Relaxed crystal structures

RbVF3 (P63cm), relaxed in r2SCAN+U:
{"group": "P6_3cm", "cell": {"a": 10.376, "c": 5.426}, "sites": [["V", "2a", 0, 0, 0], ["V", "4b", "1/3", "2/3", 0.1802], ["Rb", "6c", 0.334, 0, 0.8461], ["F", "6c", 0.1517, 0, 0.2494], ["F", "12d", 0.4853, 0.6672, 0.4308]]}

CsVF3 (P63mc), relaxed in r2SCAN+U:
{"group": "P6_3mc", "cell": {"a": 6.194, "c": 30.221}, "sites": [["Cs", "2b", "2/3", "1/3", 0.996], ["Cs", "2a", 0, 0, 0.0783], ["Cs", "2b", "1/3", "2/3", 0.1712], ["Cs", "2b", "2/3", "1/3", 0.2463], ["Cs", "2b", "1/3", "2/3", 0.3303], ["Cs", "2a", 0, 0, 0.42], ["V", "2b", "1/3", "2/3", 0.0497], ["V", "2b", "2/3", "1/3", 0.1241], ["V", "2a", 0, 0, 0.2001], ["V", "2a", 0, 0, 0.2933], ["V", "2b", "2/3", "1/3", 0.3667], ["V", "2b", "2/3", "1/3", 0.4576], ["F", "6c", 0.1878, 0.8122, 0.0028], ["F", "6c", 0.5015, 0.4985, 0.0855], ["F", "6c", 0.8329, 0.1671, 0.1628], ["F", "6c", 0.1446, 0.8554, 0.247], ["F", "6c", 0.8344, 0.1656, 0.3309], ["F", "6c", 0.5201, 0.4799, 0.4125]]}

CsVF3 (R3m), relaxed in r2SCAN+U:
{"group": "R3m", "cell": {"a": 6.151, "c": 89.711}, "sites": [["Cs", "3a", 0, 0, 0], ["Cs", "3a", 0, 0, 0.6951], ["Cs", "3a", 0, 0, 0.3903], ["Cs", "3a", 0, 0, 0.7492], ["Cs", "3a", 0, 0, 0.114], ["Cs", "3a", 0, 0, 0.4732], ["Cs", "3a", 0, 0, 0.1658], ["Cs", "3a", 0, 0, 0.8639], ["Cs", "3a", 0, 0, 0.5564], ["Cs", "3a", 0, 0, 0.916], ["Cs", "3a", 0, 0, 0.2783], ["Cs", "3a", 0, 0, 0.6407], ["V", "3a", 0, 0, 0.3491], ["V", "3a", 0, 0, 0.0412], ["V", "3a", 0, 0, 0.0726], ["V", "3a", 0, 0, 0.4317], ["V", "3a", 0, 0, 0.7907], ["V", "3a", 0, 0, 0.8224], ["V", "3a", 0, 0, 0.5148], ["V", "3a", 0, 0, 0.2072], ["V", "3a", 0, 0, 0.2389], ["V", "3a", 0, 0, 0.5985], ["V", "3a", 0, 0, 0.9581], ["V", "3a", 0, 0, 0.3177], ["F", "9b", 0.4787, 0.5213, 0.0002], ["F", "9b", 0.1668, 0.8332, 0.0285], ["F", "9b", 0.8546, 0.1454, 0.0567], ["F", "9b", 0.1669, 0.8331, 0.0853], ["F", "9b", 0.4996, 0.5004, 0.1114], ["F", "9b", 0.8112, 0.1888, 0.1399], ["F", "9b", 0.4996, 0.5004, 0.1685], ["F", "9b", 0.1669, 0.8331, 0.1945], ["F", "9b", 0.8554, 0.1446, 0.2231], ["F", "9b", 0.1689, 0.8311, 0.2515], ["F", "9b", 0.5, 0.5, 0.2783], ["F", "9b", 0.8313, 0.1687, 0.3051]]}

CsVF3 (P63/mmc), relaxed in r2SCAN+U:
{"group": "P6_3/mmc", "cell": {"a": 6.158, "c": 14.91}, "sites": [["Cs", "2b", 0, 0, 0.25], ["Cs", "4f", "1/3", "2/3", 0.0944], ["V", "2a", 0, 0, 0], ["V", "4f", "1/3", "2/3", 0.8454], ["F", "6h", 0.5222, 0.0444, 0.25], ["F", "12k", 0.8337, 0.6674, 0.0784]]}

CsVF3 (R-3m), relaxed in r2SCAN+U:
{"group": "R-3m", "cell": {"a": 6.173, "c": 37.495}, "sites": [["Cs", "3b", 0, 0, 0.5], ["Cs", "6c", 0, 0, 0.3711], ["Cs", "6c", 0, 0, 0.0987], ["V", "3a", 0, 0, 0], ["V", "6c", 0, 0, 0.7279], ["V", "6c", 0, 0, 0.8031], ["F", "9d", 0.5, 0, 0.5], ["F", "18h", 0.8336, 0.1664, 0.0311], ["F", "18h", 0.5217, 0.4783, 0.0992]]}
